Relaxed point defects in Li4NaK27Si32 (R3)

Each is one defect in a periodic cell, named by the atoms that it adds and removes. Nearby atoms may have rearranged, and its site needn't be the most stable one. Unless it was free, the lattice is the bulk crystal's, which may come from another functional.

Si in place of one Li atom (K27Li3NaSi33, charge -3), loosely relaxed in r2SCAN+rVV10:
64
Lattice="-8.7678 5.0621 7.1848 -8.7678 -5.0621 -7.1848 0 -10.1242 7.1848" pbc="T T T"
Li -8.759 -5.061 -7.174
Si -8.597 -6.445 -4.853
Si -9.955 -4.426 -4.865
Si -7.519 -4.262 -4.852
K -4.411 -2.537 -3.52
Si -8.692 -5.041 -2.932
Si -10.937 -9.121 -0.626
Si -11.107 -1.175 -0.561
K -7.886 -7.372 -0.482
Si -4.15 -4.91 -0.507
K -10.999 -4.573 -0.485
K -7.106 -3.289 -0.459
Li -13.128 -7.596 -0.001
Li -8.77 -0.001 0.017
K -7.523 -11.792 0.056
K -15.128 -2.779 0.121
K -3.599 -0.583 0.103
Si -10.803 -7.554 1.247
Si -9.808 -2.029 1.338
Si -9.751 -9.673 1.368
Si -12.137 -9.591 1.447
Si -5.523 -5.581 1.375
Si -12.178 -1.99 1.413
Si -3.152 -5.674 1.537
Si -4.275 -3.476 1.484
Si -11.013 0.084 1.521
K -6.792 -8.404 2.653
K -12.657 -5.121 2.671
K -6.747 -1.686 2.763
K -3.251 -8.659 3.155
K -14.755 -8.16 3.279
K -8.5 1.622 3.281
K -4.386 2.491 3.591
K -9.01 -11.746 3.921
K -2.749 -1.922 3.954
K -14.307 -1.493 4.026
Na -8.883 -5.089 4.187
K -10.805 -8.555 4.455
K -4.805 -5.017 4.501
K -10.807 -1.606 4.585
Si -14.44 -4.555 5.539
Si -6.518 -10.211 5.7
Si -5.375 -0.522 5.742
Si -5.384 -8.124 5.803
Si -13.174 -6.638 5.77
Si -12.051 -4.456 5.752
Si -7.76 -0.485 5.827
Si -7.753 -8.085 5.914
Si -6.68 -2.59 5.963
K -13.913 -9.538 7.117
K -2.405 -7.342 7.076
Si -13.19 -2.549 7.11
K -10.003 1.642 7.155
K -10.489 -6.807 7.706
K -6.513 -5.548 7.716
Si -13.483 -5.087 7.675
K -9.603 -2.785 7.665
Si -6.418 -8.967 7.79
Si -6.555 -1.008 7.823
Si -8.833 -5.077 10.14
K -8.764 -0.008 10.773
Si -9.995 -5.867 12.066
Si -7.558 -5.684 12.066
Si -8.936 -3.675 12.059

Si in place of one Li atom (K27Li3NaSi33, charge -2, atomic moments summing to 0.4 μB), loosely relaxed in r2SCAN+rVV10:
64
Lattice="-8.7678 5.0621 7.1848 -8.7678 -5.0621 -7.1848 0 -10.1242 7.1848" pbc="T T T"
Li -8.772 -5.062 -7.176
Si -8.593 -6.453 -4.854
Si -9.984 -4.455 -4.867
Si -7.551 -4.256 -4.853
K -13.137 -2.544 -3.577
K -4.412 -2.539 -3.567
Si -8.715 -5.049 -2.932
Si -10.94 -9.108 -0.592
K -7.887 -7.368 -0.496
Si -4.185 -4.803 -0.524
K -11.018 -4.58 -0.472
K -7.146 -3.25 -0.477
Si -11.12 -1.181 -0.537
K -7.526 -11.788 0.039
Li -13.145 -7.609 0.008
K -15.143 -2.808 0.104
K -3.631 -0.588 0.059
Si -10.814 -7.541 1.269
Si -5.55 -5.522 1.29
Si -9.735 -9.653 1.394
Si -12.197 -1.988 1.439
Si -9.824 -2.039 1.355
Si -12.121 -9.587 1.489
Si -3.179 -5.607 1.495
Si -4.296 -3.425 1.493
Si -11.014 0.076 1.544
K -6.759 -8.424 2.605
K -12.702 -5.109 2.688
K -6.768 -1.631 2.738
K -3.19 -8.635 3.128
K -14.782 -8.168 3.257
K -8.483 1.631 3.282
K -0.016 -5.06 3.582
K -9.05 -11.761 3.92
K -2.74 -1.935 3.974
K -14.355 -1.472 4.053
Na -8.848 -5.021 4.268
K -10.783 -8.56 4.47
K -4.762 -5.028 4.471
K -10.821 -1.604 4.602
Si -6.564 -10.165 5.647
Si -14.345 -4.546 5.618
Si -13.181 -6.695 5.737
Si -5.407 -0.561 5.716
Si -5.358 -8.117 5.758
Si -7.791 -0.506 5.808
Si -7.737 -8.036 5.874
Si -11.921 -4.604 5.869
Si -6.708 -2.619 5.933
K -13.926 -9.55 7.135
K -2.395 -7.335 7.109
Si -13.126 -2.658 7.096
Li -8.78 -10.112 7.195
K -9.992 1.658 7.154
Si -6.429 -8.922 7.739
K -6.469 -5.539 7.735
Si -13.376 -5.218 7.718
K -9.624 -2.771 7.694
K -10.438 -6.888 7.762
Si -6.59 -1.052 7.797
Si -8.815 -5.066 10.135
Si -9.991 -5.862 12.049
Si -7.556 -5.671 12.071
Si -8.943 -3.667 12.058

One interstitial Na atom (K54Li8Na3Si64, charge +1), relaxed in r2SCAN+rVV10:
129
Lattice="-8.7678 -15.1863 0 -17.5357 0 0 0 -10.1242 -14.3696" pbc="T T T"
K -7.436 -21.85 -14.326
K -15.217 -13.006 -14.325
K -3.663 -10.695 -14.324
Si -15.234 -24.093 -13.787
Si -22.022 -20.318 -13.789
Si -15.363 -16.327 -13.789
K -19.158 -22.121 -13.653
K -15.104 -20.712 -13.653
K -18.356 -17.905 -13.653
Si -10.701 -17.518 -13.161
Si -5.79 -15.681 -13.151
Si -9.836 -12.351 -13.15
Si -9.632 -19.648 -13.034
Si -4.473 -13.695 -13.028
Si -12.214 -12.199 -13.029
Si -12.001 -19.547 -12.821
Si -20.919 -15.801 -12.816
Si -10.932 -10.205 -12.815
Na -8.778 -15.187 -12.549
Si -17.408 -11.522 -12.074
Si -1.286 -9.534 -12.075
Si -16.392 -9.304 -12.075
K -6.754 -18.587 -11.673
K -12.727 -15.223 -11.674
K -6.832 -11.74 -11.669
Si -17.536 -20.244 -11.423
K -20.677 -18.803 -11.033
K -14.714 -18.248 -11.033
K -8.446 -8.499 -11.029
K -17.504 -15.137 -10.736
K -13.211 -7.586 -10.735
K -4.361 -7.642 -10.735
K -9.122 -21.875 -10.508
K -2.8 -12.139 -10.504
K -14.398 -11.532 -10.502
Si -17.54 -10.119 -10.149
K -10.73 -18.619 -9.864
K -4.808 -15.162 -9.856
K -10.771 -11.762 -9.858
Si -18.698 -21.041 -9.503
Si -16.265 -20.853 -9.502
Si -17.644 -18.84 -9.502
Na -8.764 -15.175 -8.972
Si -24.187 -20.196 -8.732
Si -14.167 -14.508 -8.731
Si -5.488 -10.839 -8.728
Si -22.879 -18.214 -8.523
Si -13.104 -16.632 -8.525
Si -7.859 -10.704 -8.52
Si -7.718 -18.036 -8.397
Si -11.764 -14.664 -8.397
Si -6.819 -12.846 -8.39
Si -19.721 -14.115 -7.778
K -16.758 -12.371 -7.763
Si -12.986 -10.017 -7.778
K -19.877 -9.667 -7.765
K -15.979 -8.32 -7.763
Si -2.369 -6.225 -7.781
K -13.936 -19.639 -7.269
K -19.859 -17.426 -7.268
K -10.05 -8.48 -7.266
Li -17.539 -20.244 -7.202
Li -8.814 -20.226 -7.162
K -16.223 -16.765 -7.152
Li -21.912 -12.695 -7.157
Li -13.117 -12.623 -7.157
K -6.415 -7.932 -7.15
K -12.438 -5.663 -7.152
Si -23.991 -19.052 -6.585
Si -13.275 -15.254 -6.585
Si -6.575 -11.241 -6.58
K -10.456 -17.054 -6.396
K -23.837 -15.712 -6.39
K -9.544 -12.784 -6.39
Si -19.555 -12.555 -5.906
Si -14.419 -10.653 -5.907
Si -18.639 -7.151 -5.91
Si -18.43 -14.643 -5.844
Si -13.174 -8.635 -5.843
Si -3.474 -7.079 -5.847
Si -20.8 -14.634 -5.65
Si -11.997 -10.692 -5.65
Si -2.279 -5.034 -5.65
Si -8.624 -6.457 -4.902
Si -10.062 -4.487 -4.903
Si -7.636 -4.226 -4.902
K -15.589 -13.47 -4.495
K -21.408 -10.128 -4.498
K -15.614 -6.763 -4.498
Si -8.768 -15.186 -4.221
K -11.929 -13.728 -3.839
K -23.462 -13.173 -3.839
K -17.216 -3.464 -3.84
K -21.916 -17.74 -3.643
K -13.177 -17.708 -3.64
K -8.752 -10.103 -3.64
K -17.898 -16.81 -3.377
K -11.568 -7.086 -3.377
K -5.622 -6.465 -3.379
Si -8.774 -5.056 -2.982
K -19.51 -13.609 -2.702
K -13.535 -10.086 -2.702
K -19.579 -6.67 -2.705
Na -17.537 -10.122 -2.401
Si -9.923 -15.995 -2.302
Si -25.025 -15.78 -2.302
Si -8.891 -13.78 -2.303
Si -15.377 -15.106 -1.579
Si -5.401 -9.501 -1.581
Si -14.31 -5.756 -1.582
Si -14.112 -13.11 -1.343
Si -21.838 -11.595 -1.345
Si -16.672 -5.663 -1.344
Si -16.49 -12.968 -1.243
Si -20.527 -9.605 -1.245
Si -15.602 -7.792 -1.245
K -7.95 -7.448 -0.8
K -11.263 -4.573 -0.802
K -7.115 -3.149 -0.795
Si -10.927 -8.992 -0.602
Si -4.296 -4.961 -0.596
Si -11.095 -1.226 -0.595
K -22.655 -14.609 -0.051
K -11.092 -12.309 -0.052
Li -8.77 -15.184 -0.004
Li -13.144 -7.584 -0.021
Li -4.404 -7.581 -0.016
K -18.873 -3.448 -0.049
Li -8.772 -0.014 -0.014

One interstitial K atom (K55Li8Na2Si64, charge +1), relaxed in r2SCAN+rVV10:
129
Lattice="-8.7678 -15.1863 0 -17.5357 0 0 0 -10.1242 -14.3696" pbc="T T T"
K -7.434 -21.865 -14.341
K -15.23 -13.007 -14.341
K -3.659 -10.685 -14.34
Si -15.23 -24.07 -13.815
Si -22.008 -20.339 -13.815
Si -15.389 -16.336 -13.815
K -19.144 -22.126 -13.654
K -15.114 -20.698 -13.652
K -18.367 -17.923 -13.654
Si -10.701 -17.499 -13.174
Si -5.809 -15.697 -13.172
Na -8.778 -15.184 -13.159
Si -9.814 -12.359 -13.175
Si -9.659 -19.645 -13.045
Si -4.468 -13.724 -13.045
Si -12.193 -12.189 -13.045
Si -12.025 -19.512 -12.836
Si -20.939 -15.84 -12.834
Si -10.895 -10.207 -12.835
Si -17.427 -11.527 -12.094
Si -1.28 -9.522 -12.093
Si -16.385 -9.321 -12.093
K -6.748 -18.635 -11.704
K -12.773 -15.215 -11.705
K -6.799 -11.708 -11.705
Si -17.542 -20.249 -11.401
K -20.682 -18.844 -11.04
K -14.756 -18.23 -11.04
K -8.418 -8.485 -11.04
K -17.507 -15.135 -10.707
K -13.217 -7.59 -10.708
K -4.363 -7.646 -10.708
K -9.089 -21.878 -10.514
K -2.821 -12.115 -10.516
K -14.414 -11.567 -10.515
Si -17.542 -10.124 -10.17
K -10.799 -18.692 -9.868
K -22.263 -15.186 -9.866
K -10.798 -11.683 -9.868
K -8.774 -15.188 -9.823
Si -18.69 -21.063 -9.481
Si -16.262 -20.836 -9.481
Si -17.672 -18.847 -9.481
Si -24.114 -20.284 -8.737
Si -14.286 -14.538 -8.737
Si -5.458 -10.736 -8.737
Si -22.89 -18.243 -8.566
Si -13.133 -16.62 -8.566
Si -7.838 -10.696 -8.566
Si -7.734 -18.163 -8.451
Si -11.872 -14.601 -8.453
Si -6.719 -12.797 -8.452
Si -19.726 -14.119 -7.792
K -16.782 -12.365 -7.769
Si -12.989 -10.02 -7.792
K -19.864 -9.66 -7.772
K -15.979 -8.346 -7.77
Si -2.374 -6.234 -7.792
K -13.94 -19.62 -7.259
K -19.888 -17.444 -7.262
K -10.027 -8.496 -7.26
Li -21.902 -12.667 -7.186
Li -13.16 -12.628 -7.186
Li -8.774 -5.062 -7.169
Li -0.029 -5.078 -7.185
K -16.256 -16.796 -7.134
K -6.429 -7.902 -7.135
K -12.405 -5.673 -7.134
Si -23.976 -19.092 -6.615
Si -13.323 -15.254 -6.615
Si -6.56 -11.213 -6.615
K -10.415 -17.007 -6.528
K -23.915 -15.695 -6.527
K -9.531 -12.859 -6.529
Si -18.46 -14.664 -5.851
Si -19.571 -12.568 -5.918
Si -14.41 -10.66 -5.917
Si -13.15 -8.649 -5.852
Si -18.644 -7.146 -5.919
Si -3.48 -7.06 -5.852
Si -20.836 -14.636 -5.681
Si -11.987 -10.722 -5.68
Si -2.266 -5.017 -5.68
Si -8.634 -6.463 -4.857
Si -10.059 -4.482 -4.856
Si -7.632 -4.238 -4.856
K -15.607 -13.475 -4.53
K -21.411 -10.124 -4.532
K -15.607 -6.772 -4.532
Si -8.775 -15.187 -4.241
K -11.931 -13.73 -3.877
K -23.471 -13.179 -3.878
K -17.224 -3.463 -3.876
K -21.976 -17.667 -3.722
K -13.088 -17.698 -3.72
K -8.792 -10.194 -3.721
K -17.895 -16.807 -3.372
K -11.578 -7.089 -3.371
K -5.618 -6.476 -3.373
Si -8.774 -5.061 -2.931
K -19.5 -13.61 -2.726
K -13.542 -10.076 -2.726
K -19.584 -6.686 -2.728
Na -17.539 -10.125 -2.436
Si -9.925 -16 -2.319
Si -25.029 -15.778 -2.319
Si -8.901 -13.783 -2.319
Si -15.361 -15.072 -1.614
Si -5.382 -9.537 -1.614
Si -14.347 -5.762 -1.615
Si -14.106 -13.076 -1.363
Si -21.818 -11.624 -1.363
Si -16.705 -5.673 -1.363
Si -16.485 -12.944 -1.271
Si -20.513 -9.631 -1.272
Si -15.629 -7.799 -1.272
K -7.946 -7.575 -0.892
K -11.368 -4.522 -0.894
K -7.012 -3.087 -0.893
Si -10.95 -8.982 -0.613
Si -4.292 -4.989 -0.612
Si -11.081 -1.216 -0.613
K -22.644 -14.617 -0.057
K -11.1 -12.295 -0.058
K -18.883 -3.46 -0.057
Li -17.522 -15.179 -0.045
Li -8.774 -15.186 -0.022
Li -13.174 -7.578 -0.045
Li -4.395 -7.614 -0.044

One Na vacancy (K54Li8NaSi64, charge -1), relaxed in r2SCAN+rVV10:
127
Lattice="-8.7678 -15.1863 0 -17.5357 0 0 0 -10.1242 -14.3696" pbc="T T T"
K -7.553 -21.861 -14.316
K -15.168 -12.896 -14.318
K -3.594 -10.784 -14.318
Si -15.136 -24.217 -13.773
K -19.157 -21.993 -13.819
K -15.217 -20.761 -13.813
Si -22.185 -20.335 -13.774
K -18.253 -17.97 -13.819
Si -15.302 -16.174 -13.773
Si -10.836 -17.641 -13.085
Si -5.609 -15.734 -13.088
Si -9.872 -12.161 -13.088
Si -9.745 -19.749 -12.994
Si -4.326 -13.738 -12.997
Si -12.243 -12.05 -12.996
Si -12.121 -19.7 -12.861
Si -20.72 -15.822 -12.862
Si -11.011 -10.018 -12.863
Si -17.411 -11.517 -12.074
Si -1.281 -9.529 -12.075
Si -16.391 -9.305 -12.074
K -6.863 -18.57 -11.703
K -12.668 -15.135 -11.703
K -6.789 -11.831 -11.703
Si -17.544 -20.241 -11.435
K -20.679 -18.801 -11.108
K -14.723 -18.244 -11.107
K -8.452 -8.493 -11.109
K -21.942 -22.759 -10.851
K -13.157 -22.8 -10.851
K -17.518 -15.169 -10.849
K -9.129 -21.902 -10.482
K -2.771 -12.127 -10.481
K -14.417 -11.509 -10.48
Si -17.54 -10.116 -10.152
K -10.804 -18.668 -9.883
K -22.27 -15.192 -9.885
K -10.779 -11.679 -9.885
Na -8.77 -15.185 -9.619
Si -18.709 -21.03 -9.513
Si -16.276 -20.859 -9.515
Si -17.64 -18.837 -9.513
Si -24.188 -20.223 -8.765
Si -14.202 -14.491 -8.763
Si -5.463 -10.822 -8.763
Si -22.895 -18.237 -8.576
Si -13.13 -16.605 -8.574
Si -7.83 -10.693 -8.576
Si -7.737 -18.062 -8.455
Si -11.788 -14.635 -8.455
Si -6.795 -12.841 -8.455
Si -19.722 -14.17 -7.791
K -16.775 -12.391 -7.772
Si -12.939 -9.981 -7.792
K -19.894 -9.641 -7.774
K -15.95 -8.314 -7.775
Si -2.424 -6.201 -7.793
K -13.959 -19.609 -7.275
K -19.88 -17.455 -7.273
K -10.014 -8.475 -7.271
Li -17.541 -20.241 -7.21
Li -8.825 -20.218 -7.196
K -16.246 -16.744 -7.164
Li -21.918 -12.706 -7.196
Li -13.11 -12.614 -7.194
K -6.392 -7.925 -7.164
K -12.447 -5.679 -7.163
Si -24.009 -19.056 -6.627
Si -13.281 -15.23 -6.625
Si -6.566 -11.249 -6.626
K -10.424 -17.008 -6.494
K -23.897 -15.694 -6.492
K -9.533 -12.835 -6.494
Si -19.589 -12.571 -5.966
Si -14.391 -10.662 -5.966
Si -18.642 -7.115 -5.968
Si -18.457 -14.652 -5.823
Si -13.152 -8.642 -5.825
Si -3.474 -7.055 -5.824
Si -20.829 -14.649 -5.668
Si -11.972 -10.7 -5.668
Si -2.285 -5.002 -5.67
Si -8.624 -6.454 -4.907
Si -10.06 -4.484 -4.907
Si -7.635 -4.226 -4.907
K -15.64 -13.417 -4.445
K -21.357 -10.112 -4.448
K -15.63 -6.823 -4.445
Si -8.772 -15.181 -4.233
K -11.911 -13.73 -3.882
K -23.482 -13.185 -3.882
K -17.225 -3.441 -3.882
K -8.744 -10.072 -3.557
K -13.129 -2.573 -3.558
K -4.44 -2.525 -3.56
K -17.881 -16.81 -3.305
K -11.574 -7.066 -3.305
K -5.632 -6.477 -3.306
Si -8.773 -5.054 -2.983
K -19.481 -13.435 -2.727
K -13.695 -10.137 -2.726
K -19.446 -6.777 -2.728
Si -9.922 -15.994 -2.315
Si -25.029 -15.773 -2.316
Si -8.899 -13.78 -2.314
Si -15.302 -15.279 -1.528
Si -5.597 -9.473 -1.526
Si -14.189 -5.6 -1.526
Si -14.091 -13.233 -1.372
Si -21.967 -11.546 -1.373
Si -16.567 -5.574 -1.374
Si -16.458 -13.155 -1.216
Si -20.716 -9.535 -1.221
Si -15.451 -7.662 -1.217
Si -10.987 -9.077 -0.589
K -8.048 -7.314 -0.563
Si -4.18 -4.963 -0.591
K -11.094 -4.554 -0.564
K -7.177 -3.293 -0.565
Si -11.148 -1.126 -0.592
K -22.704 -14.52 -0.079
K -11.146 -12.389 -0.077
K -18.769 -3.446 -0.076
Li -8.771 -15.18 -0.012
Li -13.142 -7.579 -0.001
Li -4.404 -7.577 -0.003
Li -8.773 -0.009 -0.002
